Relaxed structures from a DFT study of interstitial P in Al7BN8 (Cm)

They can include metastable forms and reference structures, such as a clean host or a free molecule. Learned potentials proposed many of the starting structures, and made any amorphous part.

A periodic cell (Al105B15N120P, charge +3), relaxed in r2SCAN:
241
Lattice="9.7746 -9.1373 5.2844 -9.7746 -9.1373 -5.2844 4.8652 -9.1373 -10.5552" pbc="T T T"
Al -4.895 -18.263 -15.814
N -1.369 -16.236 -13.396
Al -4.832 -16.718 -13.151
N -1.892 -19.914 -13.025
B -1.14 -17.434 -12.758
N 0.236 -18.075 -12.378
N 0.775 -21.337 -12.27
N -4.19 -15.253 -12.274
Al -2.358 -15.057 -12.286
N 0.932 -14.998 -12.18
P -2.444 -18.585 -12.112
N 2.949 -21.345 -10.665
N -1.933 -12.19 -10.676
N 3.037 -18.267 -10.559
Al -4.91 -15.241 -10.559
N 2.967 -15.117 -10.636
N 3.134 -24.383 -10.513
Al 0.096 -21.361 -10.51
Al 4.849 -21.336 -10.543
N -1.955 -18.434 -10.492
Al -0.013 -18.279 -10.467
N -1.777 -15.263 -10.549
Al 0.089 -15.193 -10.49
Al 4.873 -15.209 -10.548
Al -0.04 -12.155 -10.542
N 3.11 -12.145 -10.497
N 5.565 -25.913 -9.596
Al 2.48 -22.899 -9.624
N 5.49 -22.826 -9.623
N 0.587 -19.789 -9.643
Al 2.476 -19.793 -9.629
N 5.441 -19.822 -9.635
N -4.305 -16.752 -9.634
N 0.579 -16.762 -9.64
Al 2.465 -16.751 -9.643
Al -2.45 -16.694 -9.575
N 5.429 -16.728 -9.638
N -4.296 -13.752 -9.638
Al -2.417 -13.736 -9.638
N 0.576 -13.653 -9.603
N 5.476 -13.721 -9.618
Al 2.453 -13.591 -9.552
N 0.598 -10.674 -9.628
Al 2.464 -10.652 -9.625
N 5.487 -10.634 -9.598
Al 9.793 -22.739 -7.855
Al -4.844 -13.711 -7.856
Al 4.873 -10.774 -7.865
Al -4.832 -10.689 -7.868
Al 0.049 -10.662 -7.861
N 3.037 -22.99 -7.779
Al 4.948 -22.858 -7.85
N 7.896 -22.582 -7.793
N 7.884 -19.889 -7.801
Al 0.06 -19.83 -7.831
Al 4.922 -19.791 -7.848
Al 9.801 -19.767 -7.846
N 3.003 -19.68 -7.798
N 2.998 -16.875 -7.813
Al 0.05 -16.75 -7.832
Al 4.913 -16.776 -7.848
N -1.865 -16.655 -7.789
Al 9.808 -16.743 -7.842
N 7.884 -16.636 -7.795
N -1.879 -13.859 -7.796
N 7.903 -13.915 -7.797
Al 9.817 -13.756 -7.846
Al 0.033 -13.723 -7.83
Al 4.918 -13.737 -7.842
N 3.009 -13.581 -7.753
N -6.75 -10.796 -7.785
N 3.009 -10.792 -7.78
N -1.865 -10.572 -7.832
N 3.06 -7.52 -7.789
N 0.649 -21.339 -6.981
Al 2.489 -21.334 -6.967
N 5.672 -21.319 -7.012
B 7.318 -21.279 -7.018
N 10.409 -21.259 -6.971
N 0.793 -18.288 -7.011
B 2.421 -18.293 -6.987
N 5.505 -18.28 -6.991
Al 7.344 -18.27 -6.97
N 10.58 -18.256 -6.999
N 5.676 -15.255 -7.008
B 7.319 -15.291 -7.006
N -4.093 -15.243 -7.011
B -2.463 -15.231 -6.973
N 0.628 -15.238 -6.983
Al 2.468 -15.244 -6.962
N 10.411 -15.242 -6.969
B -7.331 -12.186 -7.005
N -4.248 -12.2 -6.998
Al -2.409 -12.204 -6.993
N 0.794 -12.192 -6.997
B 2.411 -12.204 -6.953
N 5.503 -12.227 -6.961
N -4.074 -9.169 -7.038
B -2.424 -9.206 -7.04
N 0.658 -9.152 -7.011
N 5.686 -9.222 -6.954
Al 2.481 -9.146 -6.978
Al 7.321 -12.403 -6.905
N -1.872 -9.245 -5.516
N 2.951 -18.286 -5.405
N 12.762 -18.259 -5.368
N 7.85 -15.261 -5.388
N -1.935 -15.246 -5.398
N -6.793 -12.196 -5.389
N 2.937 -12.196 -5.383
N 2.966 -6.105 -5.391
Al 4.994 -21.33 -5.253
Al 4.853 -18.288 -5.273
N 8.002 -18.288 -5.255
Al 9.746 -15.251 -5.256
Al -0.032 -15.25 -5.264
Al -4.896 -12.201 -5.286
N -1.779 -12.223 -5.262
Al 0.012 -9.183 -5.306
Al -4.726 -9.133 -5.279
Al 0.146 -6.085 -5.263
N 3.118 -21.331 -5.243
Al 0.109 -18.283 -5.242
Al 9.876 -18.271 -5.246
Al 4.99 -15.254 -5.246
N 3.113 -15.243 -5.245
Al 0.094 -12.212 -5.249
Al 4.825 -12.228 -5.247
N 7.987 -12.238 -5.209
N 3.087 -9.156 -5.239
Al 4.923 -9.176 -5.151
N -6.615 -9.125 -5.196
Al -2.269 -7.681 -4.607
N -4.117 -7.576 -4.515
Al -7.206 -7.527 -4.471
Al 2.481 -19.837 -4.358
N 5.471 -19.786 -4.359
Al 7.35 -19.776 -4.375
Al -2.415 -16.792 -4.353
N 5.482 -16.798 -4.357
Al 7.361 -16.808 -4.357
Al 2.48 -16.735 -4.355
Al 2.457 -13.76 -4.359
N -4.3 -13.693 -4.351
Al -2.416 -13.702 -4.36
Al -7.297 -10.663 -4.419
N -4.281 -10.686 -4.354
Al -2.39 -10.725 -4.399
N 0.57 -7.661 -4.377
Al 2.45 -7.654 -4.357
Al 2.482 -4.541 -4.354
N 0.6 -19.829 -4.345
N 0.597 -16.739 -4.345
N 10.38 -16.735 -4.34
Al 12.25 -16.728 -4.346
N 0.578 -13.752 -4.346
N 10.374 -13.754 -4.336
N 5.483 -13.705 -4.348
Al 7.359 -13.745 -4.325
N 0.574 -10.664 -4.347
Al 2.45 -10.653 -4.347
N 5.447 -10.731 -4.316
N 0.598 -4.546 -4.338
Al 7.307 -10.855 -4.201
N -1.967 -7.819 -2.76
Al -3.966 -7.341 -2.717
Al 0.073 -16.77 -2.566
Al 4.962 -16.753 -2.58
Al 9.834 -16.774 -2.572
Al 0.051 -13.716 -2.567
Al 4.939 -13.725 -2.575
Al 9.836 -13.712 -2.56
Al -4.794 -10.73 -2.606
Al 0.06 -10.705 -2.574
Al -0.029 -7.646 -2.616
Al 4.918 -7.636 -2.554
Al 0.094 -4.564 -2.556
N -1.849 -16.882 -2.509
N 7.923 -16.889 -2.521
N 3.043 -16.636 -2.514
N 3.021 -13.822 -2.535
N -1.874 -13.605 -2.504
N 7.923 -13.591 -2.5
N -1.911 -10.887 -2.516
Al 4.905 -10.67 -2.53
N 2.996 -10.536 -2.51
N 3.003 -7.756 -2.522
N 3.008 -4.457 -2.508
N 7.916 -10.825 -2.442
N -1.833 -4.607 -2.431
N 0.676 -18.272 -1.682
Al 2.517 -18.272 -1.685
Al -2.389 -15.252 -1.68
N 0.816 -15.234 -1.726
B 2.461 -15.198 -1.733
N 5.55 -15.227 -1.736
Al 7.385 -15.231 -1.709
N 10.607 -15.242 -1.729
B 12.22 -15.222 -1.694
B -2.432 -12.252 -1.715
N 0.635 -12.203 -1.705
Al 2.476 -12.191 -1.699
N 5.694 -12.198 -1.712
B 7.332 -12.202 -1.664
Al -2.302 -9.268 -1.742
Al 7.36 -9.154 -1.668
N 0.758 -9.15 -1.743
B 2.423 -9.144 -1.716
N 5.517 -9.15 -1.705
N 0.59 -6.133 -1.737
Al 2.452 -6.117 -1.708
N 0.82 -3.038 -1.714
Al -2.398 -2.921 -1.663
B -2.482 -5.56 -1.43
N 3.005 -15.164 -0.199
N 7.856 -12.194 -0.078
N 2.944 -9.136 -0.126
Al 0.141 -15.232 0.032
Al 4.908 -15.214 -0.022
N 8.058 -15.206 0.013
N 3.132 -12.16 0.018
Al 5.009 -12.18 0.04
Al 9.758 -12.187 0.022
Al 0.102 -9.141 0.019
Al 4.853 -9.14 0.016
N 8.007 -9.14 0.043
N 3.099 -6.107 0.015
Al 4.982 -6.105 0.029
Al 0.119 -3.042 0.034
Al 7.385 -13.746 0.941
Al 2.5 -13.641 0.898
Al 2.467 -10.682 0.913
N 5.489 -10.63 0.936
Al 7.371 -10.623 0.935
Al 2.462 -7.591 0.915
N 5.475 -7.645 0.934
Al 2.489 -4.62 0.916
N 5.503 -13.736 0.95
Al 9.857 -10.633 2.718
N 7.939 -10.488 2.772
B 7.351 -9.106 3.557

A periodic cell (Al105B15N120P, charge -2, atomic moments summing to 0.5 μB), relaxed in r2SCAN:
241
Lattice="9.7746 -9.1373 5.2844 -9.7746 -9.1373 -5.2844 4.8652 -9.1373 -10.5552" pbc="T T T"
Al 0.065 -22.87 -13.122
Al 0.068 -19.787 -13.126
N -1.824 -19.682 -13.082
N -1.843 -16.885 -13.087
Al -4.919 -16.837 -13.15
Al 0.057 -16.769 -13.149
N 0.814 -21.329 -12.288
B -2.441 -18.283 -12.272
N 0.656 -18.27 -12.27
N -4.248 -15.271 -12.297
Al -2.414 -15.254 -12.279
N 0.81 -15.235 -12.317
N 2.98 -15.257 -10.791
N 2.969 -21.341 -10.666
N -1.888 -18.278 -10.662
N -1.899 -12.185 -10.694
N 3.197 -12.201 -10.743
Al 0.001 -18.272 -10.552
Al -4.899 -15.229 -10.578
N -1.754 -15.231 -10.553
Al 0.12 -15.227 -10.552
Al 0.004 -12.176 -10.575
N 3.116 -24.436 -10.499
Al 0.144 -21.33 -10.524
Al 4.865 -21.335 -10.539
N 3.132 -18.277 -10.536
Al 4.806 -9.194 -10.512
Al 2.496 -13.683 -9.824
Al 2.526 -10.68 -9.763
Al 2.507 -16.766 -9.664
N -4.274 -16.729 -9.651
Al -2.394 -16.719 -9.662
N -4.26 -13.73 -9.656
Al -2.383 -13.737 -9.662
N 5.595 -13.731 -9.704
N 5.6 -10.683 -9.709
N 5.472 -25.941 -9.634
Al 2.497 -22.921 -9.624
N 5.48 -22.835 -9.635
N 0.624 -19.77 -9.639
Al 2.498 -19.772 -9.643
N 5.484 -19.824 -9.637
N 0.626 -16.764 -9.644
N 5.483 -16.712 -9.639
N 0.613 -13.679 -9.645
N 0.605 -10.689 -9.647
N 3.401 -9.587 -8.481
N 3.265 -14.01 -8.121
P 3.025 -12.167 -7.986
Al 4.919 -10.663 -7.966
Al 4.944 -22.878 -7.851
Al 0.066 -19.794 -7.869
Al 4.959 -19.795 -7.854
Al 4.963 -16.762 -7.857
Al 0.081 -16.723 -7.87
Al -4.795 -13.687 -7.879
Al 5.118 -13.726 -7.915
Al -4.795 -10.669 -7.872
N 3.037 -22.888 -7.79
N 7.912 -22.731 -7.805
N 7.914 -19.933 -7.811
N 3.045 -19.664 -7.802
N 3.045 -16.936 -7.803
N -1.838 -16.614 -7.82
N 7.931 -16.632 -7.809
N -1.842 -13.827 -7.813
N 7.933 -13.835 -7.801
Al 0.075 -13.7 -7.844
N -6.707 -10.772 -7.82
Al 0.084 -10.636 -7.845
N -1.843 -10.523 -7.807
N 2.975 -7.249 -7.688
N 10.556 -18.284 -7.073
N 0.654 -21.296 -7.002
Al 2.496 -21.287 -6.981
N 5.71 -21.332 -7.019
B 7.335 -21.331 -7.002
N 10.421 -21.325 -7.023
N 0.824 -18.263 -7.031
B 2.471 -18.275 -7.026
N 5.555 -18.28 -7.002
Al 7.398 -18.279 -6.988
Al 2.524 -15.295 -7.014
N 5.762 -15.258 -7.002
B 7.364 -15.251 -6.984
N -4.054 -15.223 -7.035
B -2.425 -15.214 -7.018
N 0.682 -15.214 -6.995
N 10.426 -15.249 -6.986
B -7.282 -12.18 -7.028
N -4.197 -12.181 -7.013
Al -2.356 -12.175 -6.974
Al 7.414 -12.175 -6.963
N 5.763 -9.166 -7.003
N -4.055 -9.135 -7.027
B -2.425 -9.14 -7.014
N 0.662 -9.117 -6.989
Al 2.507 -8.983 -7.016
N 5.601 -12.197 -6.943
N 0.576 -12.172 -6.816
B 2.106 -11.945 -6.459
N 12.705 -18.295 -5.645
N 2.994 -18.266 -5.408
N -1.903 -15.218 -5.423
N 7.897 -15.237 -5.389
N -6.716 -12.185 -5.44
N -1.905 -9.143 -5.409
N 3.142 -21.297 -5.256
Al 5.02 -21.319 -5.262
Al 0.136 -18.267 -5.275
Al 4.894 -18.276 -5.284
N 8.034 -18.273 -5.267
Al 9.929 -18.28 -5.278
Al 9.806 -15.262 -5.253
Al -0.004 -15.226 -5.28
N 3.13 -15.211 -5.268
Al 5.019 -15.222 -5.265
Al -4.841 -12.182 -5.291
Al 4.85 -12.184 -5.268
N -6.61 -9.13 -5.271
Al -4.75 -9.132 -5.27
Al -0.007 -9.13 -5.283
N 3.138 -9.122 -5.262
Al 5.023 -9.149 -5.278
Al 0.127 -6.075 -5.263
N 2.978 -6.039 -5.348
N -1.853 -12.189 -5.194
N 8.053 -12.184 -5.237
Al -0.019 -12.181 -5.099
N 2.909 -12.18 -5.117
N 0.628 -19.81 -4.38
Al 2.506 -19.811 -4.369
N 5.519 -19.771 -4.367
Al 7.404 -19.763 -4.372
Al -2.383 -16.778 -4.409
N 5.504 -16.775 -4.364
Al 7.394 -16.788 -4.372
N 0.625 -16.724 -4.368
Al 2.504 -16.721 -4.374
N -4.284 -13.699 -4.353
N 5.496 -13.685 -4.352
Al 7.383 -13.676 -4.378
N -4.276 -10.673 -4.353
N 5.493 -10.688 -4.351
Al 7.377 -10.697 -4.373
Al -7.214 -10.645 -4.391
Al -7.298 -7.673 -4.361
N -4.257 -7.59 -4.369
Al -2.384 -7.586 -4.391
N 0.621 -7.629 -4.368
Al 2.505 -7.615 -4.375
N 0.615 -4.524 -4.373
Al 2.498 -4.507 -4.357
Al 12.346 -16.899 -4.274
N 10.425 -16.763 -4.344
N 0.567 -13.751 -4.304
Al 2.45 -13.781 -4.284
Al -2.416 -13.702 -4.331
N 10.392 -13.744 -4.347
Al -2.412 -10.671 -4.34
N 0.564 -10.608 -4.304
Al 2.452 -10.562 -4.302
N -1.84 -16.851 -2.602
Al 0.073 -16.779 -2.581
Al 4.961 -16.745 -2.585
Al 9.867 -16.741 -2.579
Al 4.955 -13.728 -2.58
Al 9.833 -13.672 -2.577
Al 4.952 -10.64 -2.582
Al 0.083 -7.599 -2.592
Al 4.96 -7.619 -2.594
N -1.834 -7.515 -2.562
N -1.842 -4.721 -2.601
Al -4.812 -4.568 -2.6
Al 0.076 -4.571 -2.601
N 7.935 -16.875 -2.53
N 3.044 -16.631 -2.526
N 3.034 -13.861 -2.476
Al 0.053 -13.721 -2.529
N -1.855 -13.6 -2.488
N 7.914 -13.574 -2.532
N -1.849 -10.791 -2.5
N 7.922 -10.78 -2.532
Al 0.058 -10.659 -2.533
N 3.031 -10.501 -2.477
N 3.045 -7.734 -2.523
N 3.069 -4.435 -2.53
B -2.411 -6.116 -1.769
Al -2.373 -3.044 -1.836
N 0.876 -3.048 -1.787
N 0.656 -18.284 -1.712
Al 2.493 -18.28 -1.697
Al -2.374 -15.275 -1.676
N 0.823 -15.248 -1.717
B 2.456 -15.242 -1.693
N 5.549 -15.236 -1.717
Al 7.393 -15.233 -1.721
N 10.557 -15.177 -1.721
B 12.223 -15.152 -1.707
B -2.429 -12.201 -1.7
N 0.656 -12.188 -1.704
Al 2.497 -12.184 -1.702
N 5.696 -12.183 -1.748
B 7.338 -12.187 -1.738
Al -2.374 -9.134 -1.704
N 0.826 -9.123 -1.722
B 2.463 -9.132 -1.702
N 5.548 -9.128 -1.726
Al 7.39 -9.125 -1.733
N 0.674 -6.085 -1.742
Al 2.514 -6.08 -1.719
N 7.865 -12.188 -0.157
N 2.983 -15.249 -0.107
N 2.981 -9.129 -0.107
Al 0.119 -15.267 0.041
Al 4.879 -15.242 -0.003
N 8.025 -15.237 0.002
N 3.128 -12.192 0.025
Al 5.004 -12.191 0.007
Al 9.77 -12.169 -0.005
Al 0.139 -9.128 0.028
Al 4.88 -9.132 -0.012
N 8.033 -9.127 -0.018
Al 0.018 -6.071 -0.019
N 3.164 -6.105 0
Al 5.029 -6.099 0.005
Al 0.191 -3.054 -0.03
Al 7.378 -10.625 0.845
Al 2.493 -13.692 0.912
N 5.496 -13.736 0.901
Al 7.379 -13.748 0.87
Al 2.5 -10.695 0.91
N 5.495 -10.639 0.884
Al 2.503 -7.569 0.912
N 5.513 -7.641 0.898
Al 2.579 -4.588 0.877
N 7.934 -10.549 2.636
Al 4.963 -10.677 2.668
Al 9.851 -10.647 2.686
Al 4.974 -7.608 2.679
B 7.353 -9.135 3.478

A periodic cell (Al105B15N120P, atomic moments summing to 0.6 μB), relaxed in r2SCAN:
241
Lattice="9.7746 -9.1373 5.2844 -9.7746 -9.1373 -5.2844 4.8652 -9.1373 -10.5552" pbc="T T T"
Al 0.041 -22.859 -13.124
Al 0.041 -19.783 -13.124
N -1.87 -19.677 -13.084
N -1.849 -16.87 -13.08
Al 0.06 -16.76 -13.145
Al -4.831 -16.734 -13.133
N 0.795 -21.321 -12.289
N 0.638 -18.27 -12.27
B -2.431 -18.242 -12.26
N -4.228 -15.222 -12.275
Al -2.389 -15.223 -12.264
N 0.807 -15.23 -12.311
N 2.974 -15.255 -10.79
N 2.963 -21.321 -10.671
N -1.902 -18.268 -10.667
N -1.898 -12.184 -10.684
N 3.207 -12.186 -10.735
Al -4.891 -15.22 -10.56
Al 0 -12.183 -10.57
N 3.121 -24.37 -10.533
Al 0.111 -21.321 -10.531
Al 4.862 -21.322 -10.532
Al -0.006 -18.268 -10.548
N 3.122 -18.274 -10.534
N -1.753 -15.226 -10.537
Al 0.123 -15.23 -10.546
Al 2.503 -13.686 -9.813
Al 2.512 -10.693 -9.783
Al 2.501 -16.768 -9.656
N 5.578 -13.725 -9.706
N 5.574 -10.645 -9.702
N 5.473 -25.934 -9.628
Al 2.482 -22.878 -9.64
N 5.485 -22.825 -9.63
N 0.603 -19.772 -9.639
Al 2.483 -19.765 -9.641
N 5.485 -19.818 -9.63
N 0.62 -16.766 -9.637
N -4.28 -16.724 -9.641
Al -2.397 -16.713 -9.648
N 5.475 -16.709 -9.629
N -4.26 -13.728 -9.641
Al -2.383 -13.732 -9.649
N 0.615 -13.68 -9.637
N 0.617 -10.693 -9.632
N 3.264 -14.106 -8.096
N 3.254 -10.253 -8.088
P 2.962 -12.237 -8.016
Al 0.059 -19.809 -7.864
Al 4.949 -16.775 -7.85
Al 0.073 -16.739 -7.863
Al 9.838 -16.746 -7.859
Al 5.104 -13.782 -7.927
Al -4.803 -13.692 -7.868
Al -4.803 -10.673 -7.867
Al 5.077 -10.591 -7.925
N 3.036 -22.943 -7.801
Al 4.951 -22.85 -7.85
N 7.923 -22.717 -7.798
N 7.923 -19.926 -7.798
Al 4.951 -19.794 -7.85
N 3.036 -19.694 -7.801
N 3.032 -16.983 -7.791
N -1.844 -16.614 -7.806
N 7.927 -16.634 -7.794
N -1.833 -13.82 -7.796
N 7.901 -13.827 -7.8
Al 0.07 -13.727 -7.85
N -6.712 -10.78 -7.82
Al 0.071 -10.632 -7.847
N -1.834 -10.543 -7.795
N 3.028 -7.376 -7.785
N 0.651 -21.318 -7.004
Al 2.493 -21.32 -6.98
N 5.713 -21.322 -7.012
B 7.342 -21.321 -6.997
N 10.432 -21.321 -7.008
N 0.814 -18.28 -7.025
B 2.463 -18.302 -7.025
N 5.549 -18.285 -6.991
Al 7.389 -18.283 -6.977
N 10.582 -18.277 -7.026
Al 2.515 -15.365 -6.99
N 5.757 -15.271 -6.991
B 7.348 -15.267 -6.974
N -4.053 -15.223 -7.021
B -2.43 -15.225 -6.998
N 0.675 -15.224 -6.983
N 10.412 -15.234 -6.986
B -7.29 -12.182 -7.038
N -4.211 -12.183 -7.004
Al -2.378 -12.181 -6.968
N 5.504 -12.186 -6.991
Al 7.371 -12.182 -6.976
N -4.055 -9.141 -7.02
B -2.431 -9.14 -6.998
N 0.67 -9.134 -6.979
N 5.755 -9.103 -6.992
Al 2.512 -9.001 -6.988
N 0.659 -12.176 -6.771
B 2.111 -12.18 -6.419
N 12.746 -18.258 -5.502
N 2.987 -18.282 -5.397
N -1.911 -15.22 -5.403
N 7.874 -15.236 -5.383
N -6.738 -12.182 -5.439
N -1.913 -9.145 -5.403
N 2.986 -6.08 -5.394
N 3.145 -21.319 -5.259
Al 5.021 -21.32 -5.256
Al 0.134 -18.277 -5.27
Al 4.885 -18.283 -5.275
N 8.026 -18.279 -5.251
Al 9.904 -18.279 -5.258
Al -0.016 -15.235 -5.27
Al 5.008 -15.231 -5.256
Al 9.77 -15.238 -5.262
Al -4.86 -12.182 -5.288
Al 4.844 -12.182 -5.264
N 8.005 -12.182 -5.253
N -6.618 -9.125 -5.275
Al -4.753 -9.128 -5.267
Al -0.017 -9.127 -5.269
Al 5.005 -9.135 -5.257
Al 0.133 -6.086 -5.27
N 3.119 -15.217 -5.247
N -1.853 -12.183 -5.199
N 3.117 -9.143 -5.243
Al -0.033 -12.18 -5.06
N 2.87 -12.177 -5.15
N 0.623 -19.823 -4.378
Al 2.502 -19.831 -4.373
N 5.515 -19.775 -4.356
Al 7.392 -19.771 -4.364
Al -2.388 -16.784 -4.383
N 5.495 -16.779 -4.356
Al 7.38 -16.792 -4.362
N 0.619 -16.729 -4.364
Al 2.5 -16.739 -4.361
N 10.395 -16.74 -4.351
Al 12.276 -16.741 -4.367
N 5.473 -13.677 -4.357
Al 7.367 -13.676 -4.369
N 10.377 -13.732 -4.355
N 5.472 -10.688 -4.357
Al 7.366 -10.689 -4.368
Al -7.214 -10.638 -4.407
Al -7.28 -7.661 -4.363
N -4.265 -7.587 -4.367
Al -2.389 -7.582 -4.385
N 0.618 -7.634 -4.363
Al 2.499 -7.623 -4.36
N 0.622 -4.54 -4.378
Al 2.501 -4.532 -4.372
N 0.562 -13.754 -4.295
N -4.298 -13.692 -4.35
Al -2.431 -13.696 -4.334
N -4.297 -10.674 -4.35
Al -2.431 -10.669 -4.335
N 0.56 -10.608 -4.292
Al 2.438 -13.808 -4.245
Al 2.435 -10.551 -4.244
N -1.841 -16.853 -2.556
Al 0.074 -16.767 -2.585
Al 9.847 -16.76 -2.576
Al 4.96 -16.747 -2.578
Al 4.956 -13.723 -2.569
Al 9.834 -13.691 -2.579
Al 4.955 -10.641 -2.569
Al 0.074 -7.599 -2.586
Al 4.959 -7.617 -2.579
N -1.842 -7.513 -2.558
N -1.837 -4.713 -2.596
Al -4.801 -4.56 -2.596
Al 0.081 -4.577 -2.604
N 7.93 -16.887 -2.521
N 3.044 -16.629 -2.517
N 3.035 -13.851 -2.462
Al 0.042 -13.713 -2.518
N -1.864 -13.582 -2.5
N 7.912 -13.581 -2.529
N -1.865 -10.786 -2.5
N 7.913 -10.783 -2.529
Al 0.042 -10.653 -2.517
N 3.034 -10.512 -2.46
N 3.044 -7.736 -2.516
N 3.063 -4.446 -2.535
B -2.412 -6.116 -1.761
Al -2.365 -3.045 -1.829
N 0.874 -3.045 -1.787
N 0.67 -18.278 -1.736
Al 2.507 -18.28 -1.71
Al -2.39 -15.237 -1.699
N 0.822 -15.244 -1.714
B 2.456 -15.24 -1.683
N 5.546 -15.236 -1.715
Al 7.388 -15.235 -1.716
N 10.586 -15.219 -1.74
B 12.237 -15.202 -1.741
B -2.442 -12.184 -1.703
N 0.65 -12.183 -1.698
Al 2.492 -12.182 -1.676
N 5.696 -12.182 -1.739
B 7.335 -12.182 -1.726
Al -2.39 -9.13 -1.701
N 0.822 -9.121 -1.714
B 2.457 -9.126 -1.683
N 5.546 -9.128 -1.715
Al 7.388 -9.129 -1.716
N 0.671 -6.087 -1.739
Al 2.508 -6.084 -1.711
N 2.98 -15.242 -0.103
N 7.866 -12.182 -0.144
N 2.98 -9.124 -0.102
Al 0.129 -15.243 0.038
Al 4.88 -15.235 0.001
N 8.03 -15.239 0.001
N 3.136 -12.184 0.04
Al 5.012 -12.183 0.022
Al 9.77 -12.181 -0.005
Al 0.13 -9.126 0.037
Al 4.881 -9.131 0.001
N 8.031 -9.126 0.001
Al 0.01 -6.076 -0.021
N 3.159 -6.106 0.008
Al 5.023 -6.101 0.017
Al 0.197 -3.047 -0.036
Al 0.006 -0.019 -0.018
Al 2.501 -13.68 0.922
N 5.501 -13.734 0.906
Al 7.384 -13.747 0.874
Al 2.502 -10.688 0.922
N 5.502 -10.632 0.906
Al 7.384 -10.618 0.874
Al 2.497 -7.569 0.921
N 5.511 -7.642 0.918
Al 2.565 -4.591 0.874
Al 4.973 -10.67 2.688
Al 9.857 -10.651 2.681
N 7.94 -10.518 2.688
B 7.363 -9.119 3.531
